Relaxed structures: Pb(111) on ZrO2(001) (tetragonal zirconia structure)

The metal film is strained to fit the substrate, and the learned potential PET-MAD placed it. DFT then relaxed the substrate's upper half and the film's two nearest planes, with the rest of the film rigid.

The interface (80 O, 48 Pb and 40 Zr atoms), relaxed in r2SCAN+rVV10:
168
Lattice="-7.187 7.187 0 -10.7805 -7.187 0 0 0 32.4206" pbc="T T F"
O -12.613 -3.595 5.5
O -9.019 -3.595 5.5
O -5.426 -3.595 5.5
O -16.206 -0.002 5.5
O -12.613 -0.002 5.5
O -9.019 -0.002 5.5
O -5.426 -0.002 5.5
O -1.832 -0.002 5.5
O -9.019 3.592 5.5
O -5.426 3.592 5.5
Zr -10.818 -3.595 6.444
Zr -7.224 -3.595 6.444
Zr -14.411 -0.002 6.444
Zr -10.818 -0.002 6.444
Zr -7.224 -0.002 6.444
Zr -3.631 -0.002 6.444
Zr -0.037 -0.002 6.444
Zr -10.818 3.592 6.444
Zr -7.224 3.592 6.444
Zr -3.631 3.592 6.444
O -10.811 -5.392 7.387
O -14.405 -1.798 7.387
O -10.811 -1.798 7.387
O -7.218 -1.798 7.387
O -3.624 -1.798 7.387
O -14.405 1.795 7.387
O -10.811 1.795 7.387
O -7.218 1.795 7.387
O -3.624 1.795 7.387
O -7.218 5.389 7.387
O -12.599 -3.595 8.101
O -9.006 -3.595 8.101
O -5.412 -3.595 8.101
O -16.192 -0.001 8.101
O -12.599 -0.001 8.101
O -9.005 -0.001 8.101
O -5.412 -0.001 8.101
O -1.819 -0.001 8.101
O -9.005 3.592 8.101
O -5.412 3.592 8.101
Zr -8.983 -5.391 9.085
Zr -12.576 -1.798 9.085
Zr -8.983 -1.798 9.085
Zr -5.389 -1.798 9.085
Zr -12.576 1.796 9.085
Zr -8.983 1.796 9.085
Zr -5.389 1.796 9.085
Zr -1.796 1.796 9.085
Zr -8.983 5.389 9.085
Zr -5.389 5.389 9.085
O -10.781 -5.39 10.118
O -14.374 -1.797 10.118
O -10.781 -1.797 10.118
O -7.187 -1.797 10.118
O -3.594 -1.797 10.118
O -14.374 1.797 10.118
O -10.781 1.797 10.118
O -7.187 1.797 10.118
O -3.594 1.797 10.118
O -7.187 5.39 10.118
O -12.593 -3.593 10.738
O -8.998 -3.594 10.735
O -5.404 -3.593 10.738
O -16.185 0 10.738
O -12.592 0 10.737
O -8.997 -0.001 10.737
O -5.405 -0.002 10.741
O -1.811 -0.001 10.74
O -8.998 3.595 10.741
O -5.405 3.595 10.739
Zr -10.778 -7.183 11.732
Zr -10.779 -3.601 11.729
Zr -7.185 -3.596 11.73
Zr -14.372 0.004 11.731
Zr -10.778 0.005 11.729
Zr -7.186 0.003 11.735
Zr -3.591 0.002 11.734
Zr -10.779 3.594 11.734
Zr -7.185 3.592 11.734
Zr -3.592 3.588 11.733
O -11.059 -5.391 12.681
O -14.497 -1.797 12.688
O -10.903 -1.798 12.684
O -7.305 -1.799 12.689
O -3.711 -1.795 12.691
O -14.639 1.798 12.681
O -11.039 1.798 12.685
O -7.456 1.797 12.685
O -3.878 1.795 12.68
O -7.304 5.393 12.687
O -12.832 -3.596 13.488
O -9.23 -3.595 13.477
O -5.631 -3.594 13.484
O -16.417 0.006 13.487
O -12.822 -0.001 13.483
O -9.229 -0.003 13.479
O -5.643 -0.005 13.493
O -2.05 0.003 13.495
O -9.231 3.598 13.491
O -5.641 3.594 13.49
Zr -12.537 -5.389 14.411
Zr -8.943 -5.387 14.402
Zr -13.071 -1.798 14.416
Zr -9.484 -1.799 14.408
Zr -5.88 -1.801 14.423
Zr -12.543 1.796 14.4
Zr -8.96 1.797 14.394
Zr -5.355 1.795 14.398
Zr -9.471 5.393 14.431
Zr -5.874 5.393 14.418
O -10.773 -5.369 15.326
O -14.831 -1.79 15.343
O -11.242 -1.806 15.339
O -7.66 -1.807 15.343
O -4.061 -1.799 15.34
O -14.365 1.794 15.325
O -10.778 1.771 15.331
O -7.196 1.795 15.336
O -3.602 1.817 15.329
O -7.639 5.402 15.339
Pb -11.502 -3.089 18.233
Pb -8.188 -1.894 18.226
Pb -10.567 0.504 18.236
Pb -7.275 1.724 18.223
Pb -9.14 -5.514 18.318
Pb -13.873 -0.66 18.294
Pb -4.933 -0.684 18.256
Pb -1.649 0.44 18.258
Pb -13.018 2.903 18.288
Pb -3.988 2.925 18.251
Pb -9.719 4.023 18.266
Pb -6.42 5.265 18.321
Pb -11.135 -5.121 20.963
Pb -7.84 -3.909 21.008
Pb -13.475 -2.686 21.005
Pb -4.556 -2.723 20.959
Pb -10.193 -1.493 20.991
Pb -15.916 -0.323 21.036
Pb -6.902 -0.278 21.004
Pb -12.614 0.881 21.013
Pb -3.626 0.892 20.953
Pb -9.317 2.07 20.997
Pb -5.993 3.3 21.044
Pb -8.456 5.639 20.963
Pb -10.851 -7.077 23.902
Pb -13.246 -4.682 23.902
Pb -9.952 -3.484 23.902
Pb -15.642 -2.286 23.902
Pb -6.658 -2.286 23.902
Pb -12.348 -1.088 23.902
Pb -3.364 -1.088 23.902
Pb -9.054 0.11 23.902
Pb -14.743 1.308 23.902
Pb -5.76 1.308 23.902
Pb -11.449 2.505 23.902
Pb -8.155 3.703 23.902
Pb -9.453 -5.48 26.762
Pb -11.849 -3.085 26.762
Pb -8.555 -1.887 26.762
Pb -14.244 -0.689 26.762
Pb -5.261 -0.689 26.762
Pb -10.95 0.509 26.762
Pb -1.967 0.509 26.762
Pb -7.656 1.707 26.762
Pb -13.346 2.905 26.762
Pb -4.362 2.905 26.762
Pb -10.052 4.103 26.762
Pb -6.758 5.3 26.762

The substrate's slab alone (80 O and 40 Zr atoms), relaxed in r2SCAN+rVV10:
120
Lattice="-7.187 7.187 0 -10.7805 -7.187 0 0 0 32.4206" pbc="T T F"
O -12.613 -3.595 5.5
O -9.019 -3.595 5.5
O -5.426 -3.595 5.5
O -16.206 -0.002 5.5
O -12.613 -0.002 5.5
O -9.019 -0.002 5.5
O -5.426 -0.002 5.5
O -1.832 -0.002 5.5
O -9.019 3.592 5.5
O -5.426 3.592 5.5
Zr -10.818 -3.595 6.444
Zr -7.224 -3.595 6.444
Zr -14.411 -0.002 6.444
Zr -10.818 -0.002 6.444
Zr -7.224 -0.002 6.444
Zr -3.631 -0.002 6.444
Zr -0.037 -0.002 6.444
Zr -10.818 3.592 6.444
Zr -7.224 3.592 6.444
Zr -3.631 3.592 6.444
O -10.811 -5.392 7.387
O -14.405 -1.798 7.387
O -10.811 -1.798 7.387
O -7.218 -1.798 7.387
O -3.624 -1.798 7.387
O -14.405 1.795 7.387
O -10.811 1.795 7.387
O -7.218 1.795 7.387
O -3.624 1.795 7.387
O -7.218 5.389 7.387
O -12.599 -3.595 8.101
O -9.006 -3.595 8.101
O -5.412 -3.595 8.101
O -16.192 -0.001 8.101
O -12.599 -0.001 8.101
O -9.005 -0.001 8.101
O -5.412 -0.001 8.101
O -1.819 -0.001 8.101
O -9.005 3.592 8.101
O -5.412 3.592 8.101
Zr -8.983 -5.391 9.085
Zr -12.576 -1.798 9.085
Zr -8.983 -1.798 9.085
Zr -5.389 -1.798 9.085
Zr -12.576 1.796 9.085
Zr -8.983 1.796 9.085
Zr -5.389 1.796 9.085
Zr -1.796 1.796 9.085
Zr -8.983 5.389 9.085
Zr -5.389 5.389 9.085
O -10.781 -5.39 10.118
O -14.374 -1.797 10.118
O -10.781 -1.797 10.118
O -7.187 -1.797 10.118
O -3.594 -1.797 10.118
O -14.374 1.797 10.118
O -10.781 1.797 10.118
O -7.187 1.797 10.118
O -3.594 1.797 10.118
O -7.187 5.39 10.118
O -12.589 -3.592 10.737
O -8.996 -3.593 10.737
O -5.402 -3.593 10.738
O -16.183 0 10.738
O -12.589 0 10.738
O -8.996 -0.001 10.737
O -5.402 -0.001 10.738
O -1.809 0 10.738
O -8.996 3.595 10.738
O -5.403 3.595 10.738
Zr -10.776 -7.182 11.729
Zr -10.777 -3.597 11.729
Zr -7.183 -3.597 11.729
Zr -14.37 0.004 11.73
Zr -10.776 0.003 11.73
Zr -7.183 0.004 11.73
Zr -3.59 0.005 11.73
Zr -10.777 3.591 11.73
Zr -7.183 3.591 11.73
Zr -3.59 3.59 11.729
O -11.047 -5.389 12.679
O -14.476 -1.796 12.684
O -10.882 -1.798 12.684
O -7.287 -1.797 12.684
O -3.693 -1.795 12.684
O -14.635 1.797 12.68
O -11.04 1.797 12.68
O -7.451 1.797 12.678
O -3.862 1.798 12.677
O -7.288 5.392 12.684
O -12.812 -3.593 13.489
O -9.216 -3.594 13.488
O -5.619 -3.593 13.488
O -16.403 0.003 13.489
O -12.808 0 13.488
O -9.215 -0.002 13.489
O -5.624 0 13.491
O -2.031 0.003 13.491
O -9.216 3.595 13.491
O -5.625 3.595 13.49
Zr -12.498 -5.389 14.401
Zr -8.903 -5.389 14.401
Zr -13.079 -1.796 14.419
Zr -9.486 -1.797 14.419
Zr -5.893 -1.797 14.42
Zr -12.498 1.797 14.399
Zr -8.908 1.797 14.398
Zr -5.315 1.798 14.4
Zr -9.486 5.392 14.419
Zr -5.892 5.393 14.419
O -10.736 -5.388 15.335
O -14.845 -1.794 15.344
O -11.252 -1.798 15.344
O -7.658 -1.8 15.344
O -4.065 -1.797 15.345
O -14.329 1.797 15.336
O -10.738 1.794 15.336
O -7.148 1.797 15.334
O -3.553 1.799 15.333
O -7.657 5.394 15.344

The strained film alone (48 Pb atoms), relaxed in r2SCAN+rVV10:
48
Lattice="-7.187 7.187 0 -10.7805 -7.187 0 0 0 32.4206" pbc="T T F"
Pb -9.128 -5.503 18.281
Pb -11.522 -3.098 18.302
Pb -8.239 -1.892 18.323
Pb -13.915 -0.699 18.295
Pb -4.931 -0.695 18.288
Pb -10.631 0.514 18.294
Pb -1.643 0.487 18.285
Pb -7.332 1.711 18.324
Pb -13.024 2.889 18.283
Pb -4.03 2.902 18.31
Pb -9.74 4.092 18.274
Pb -6.432 5.279 18.279
Pb -11.109 -5.109 20.981
Pb -7.821 -3.911 20.983
Pb -13.482 -2.692 20.988
Pb -4.534 -2.711 20.974
Pb -10.191 -1.491 20.982
Pb -15.903 -0.315 20.983
Pb -6.902 -0.286 20.983
Pb -12.603 0.888 20.977
Pb -3.615 0.89 20.987
Pb -9.307 2.099 20.981
Pb -5.999 3.303 20.983
Pb -8.422 5.666 20.981
Pb -10.851 -7.077 23.902
Pb -13.246 -4.682 23.902
Pb -9.952 -3.484 23.902
Pb -15.642 -2.286 23.902
Pb -6.658 -2.286 23.902
Pb -12.348 -1.088 23.902
Pb -3.364 -1.088 23.902
Pb -9.054 0.11 23.902
Pb -14.743 1.308 23.902
Pb -5.76 1.308 23.902
Pb -11.449 2.505 23.902
Pb -8.155 3.703 23.902
Pb -9.453 -5.48 26.762
Pb -11.849 -3.085 26.762
Pb -8.555 -1.887 26.762
Pb -14.244 -0.689 26.762
Pb -5.261 -0.689 26.762
Pb -10.95 0.509 26.762
Pb -1.967 0.509 26.762
Pb -7.656 1.707 26.762
Pb -13.346 2.905 26.762
Pb -4.362 2.905 26.762
Pb -10.052 4.103 26.762
Pb -6.758 5.3 26.762

The substrate's slab alone (80 O and 40 Zr atoms), relaxed in r2SCAN+rVV10:
120
Lattice="-7.187 7.187 0 -10.7805 -7.187 0 0 0 32.4206" pbc="T T F"
O -12.613 -3.595 5.5
O -9.019 -3.595 5.5
O -5.426 -3.595 5.5
O -16.206 -0.002 5.5
O -12.613 -0.002 5.5
O -9.019 -0.002 5.5
O -5.426 -0.002 5.5
O -1.832 -0.002 5.5
O -9.019 3.592 5.5
O -5.426 3.592 5.5
Zr -10.818 -3.595 6.444
Zr -7.224 -3.595 6.444
Zr -14.411 -0.002 6.444
Zr -10.818 -0.002 6.444
Zr -7.224 -0.002 6.444
Zr -3.631 -0.002 6.444
Zr -0.037 -0.002 6.444
Zr -10.818 3.592 6.444
Zr -7.224 3.592 6.444
Zr -3.631 3.592 6.444
O -10.811 -5.392 7.387
O -14.405 -1.798 7.387
O -10.811 -1.798 7.387
O -7.218 -1.798 7.387
O -3.624 -1.798 7.387
O -14.405 1.795 7.387
O -10.811 1.795 7.387
O -7.218 1.795 7.387
O -3.624 1.795 7.387
O -7.218 5.389 7.387
O -12.599 -3.595 8.101
O -9.006 -3.595 8.101
O -5.412 -3.595 8.101
O -16.192 -0.001 8.101
O -12.599 -0.001 8.101
O -9.005 -0.001 8.101
O -5.412 -0.001 8.101
O -1.819 -0.001 8.101
O -9.005 3.592 8.101
O -5.412 3.592 8.101
Zr -8.983 -5.391 9.085
Zr -12.576 -1.798 9.085
Zr -8.983 -1.798 9.085
Zr -5.389 -1.798 9.085
Zr -12.576 1.796 9.085
Zr -8.983 1.796 9.085
Zr -5.389 1.796 9.085
Zr -1.796 1.796 9.085
Zr -8.983 5.389 9.085
Zr -5.389 5.389 9.085
O -10.781 -5.39 10.118
O -14.374 -1.797 10.118
O -10.781 -1.797 10.118
O -7.187 -1.797 10.118
O -3.594 -1.797 10.118
O -14.374 1.797 10.118
O -10.781 1.797 10.118
O -7.187 1.797 10.118
O -3.594 1.797 10.118
O -7.187 5.39 10.118
O -12.579 -3.594 10.73
O -8.985 -3.594 10.73
O -5.392 -3.594 10.73
O -16.172 0 10.73
O -12.579 0 10.73
O -8.985 0 10.73
O -5.392 0 10.73
O -1.798 0 10.73
O -8.985 3.593 10.73
O -5.392 3.593 10.73
Zr -10.782 -3.599 11.728
Zr -7.188 -3.599 11.728
Zr -14.375 -0.006 11.728
Zr -10.782 -0.006 11.728
Zr -7.188 -0.006 11.728
Zr -3.595 -0.006 11.728
Zr -10.782 3.588 11.728
Zr -7.188 3.588 11.728
Zr -3.595 3.588 11.728
Zr -7.188 7.181 11.728
O -10.786 -5.396 12.699
O -14.379 -1.802 12.699
O -10.786 -1.802 12.699
O -7.192 -1.802 12.699
O -3.599 -1.802 12.699
O -14.379 1.791 12.699
O -10.786 1.791 12.699
O -7.192 1.791 12.699
O -3.599 1.791 12.699
O -7.192 5.385 12.699
O -12.588 -3.6 13.439
O -8.995 -3.6 13.439
O -5.401 -3.6 13.439
O -16.182 -0.006 13.439
O -12.588 -0.006 13.439
O -8.995 -0.006 13.439
O -5.401 -0.006 13.439
O -1.808 -0.006 13.439
O -8.995 3.587 13.439
O -5.401 3.587 13.439
Zr -9.003 -5.397 14.374
Zr -12.597 -1.803 14.374
Zr -9.003 -1.803 14.374
Zr -5.41 -1.803 14.374
Zr -12.597 1.791 14.374
Zr -9.003 1.791 14.374
Zr -5.41 1.791 14.374
Zr -1.816 1.791 14.374
Zr -9.003 5.384 14.374
Zr -5.41 5.384 14.374
O -10.798 -5.397 15.314
O -14.392 -1.803 15.314
O -10.798 -1.803 15.314
O -7.205 -1.803 15.314
O -3.611 -1.803 15.314
O -14.392 1.79 15.314
O -10.798 1.79 15.314
O -7.205 1.79 15.314
O -3.611 1.79 15.314
O -7.205 5.384 15.314

The strained film alone (48 Pb atoms), relaxed in r2SCAN+rVV10:
48
Lattice="-7.187 7.187 0 -10.7805 -7.187 0 0 0 32.4206" pbc="T T F"
Pb -8.819 -5.399 17.609
Pb -11.215 -3.003 17.609
Pb -7.921 -1.805 17.609
Pb -13.611 -0.607 17.609
Pb -4.627 -0.608 17.609
Pb -10.317 0.59 17.609
Pb -1.333 0.59 17.609
Pb -7.023 1.788 17.609
Pb -12.712 2.986 17.609
Pb -3.729 2.986 17.609
Pb -9.418 4.184 17.609
Pb -6.124 5.382 17.609
Pb -10.816 -5.022 20.309
Pb -7.522 -3.824 20.309
Pb -13.212 -2.626 20.309
Pb -4.228 -2.626 20.309
Pb -9.918 -1.428 20.309
Pb -15.607 -0.231 20.309
Pb -6.624 -0.231 20.309
Pb -12.313 0.967 20.309
Pb -3.33 0.967 20.309
Pb -9.019 2.165 20.309
Pb -5.725 3.363 20.309
Pb -8.121 5.759 20.309
Pb -12.95 -4.674 23.271
Pb -9.655 -3.476 23.271
Pb -15.345 -2.278 23.271
Pb -6.361 -2.278 23.271
Pb -12.051 -1.08 23.271
Pb -3.067 -1.08 23.271
Pb -17.741 0.118 23.271
Pb -8.757 0.118 23.271
Pb -14.447 1.316 23.271
Pb -5.463 1.316 23.271
Pb -11.153 2.513 23.271
Pb -7.859 3.711 23.271
Pb -9.156 -5.472 26.131
Pb -11.552 -3.077 26.131
Pb -8.258 -1.879 26.131
Pb -13.948 -0.681 26.131
Pb -4.964 -0.681 26.131
Pb -10.654 0.517 26.131
Pb -1.67 0.517 26.131
Pb -7.36 1.715 26.131
Pb -13.049 2.913 26.131
Pb -4.066 2.913 26.131
Pb -9.755 4.11 26.131
Pb -6.461 5.308 26.131
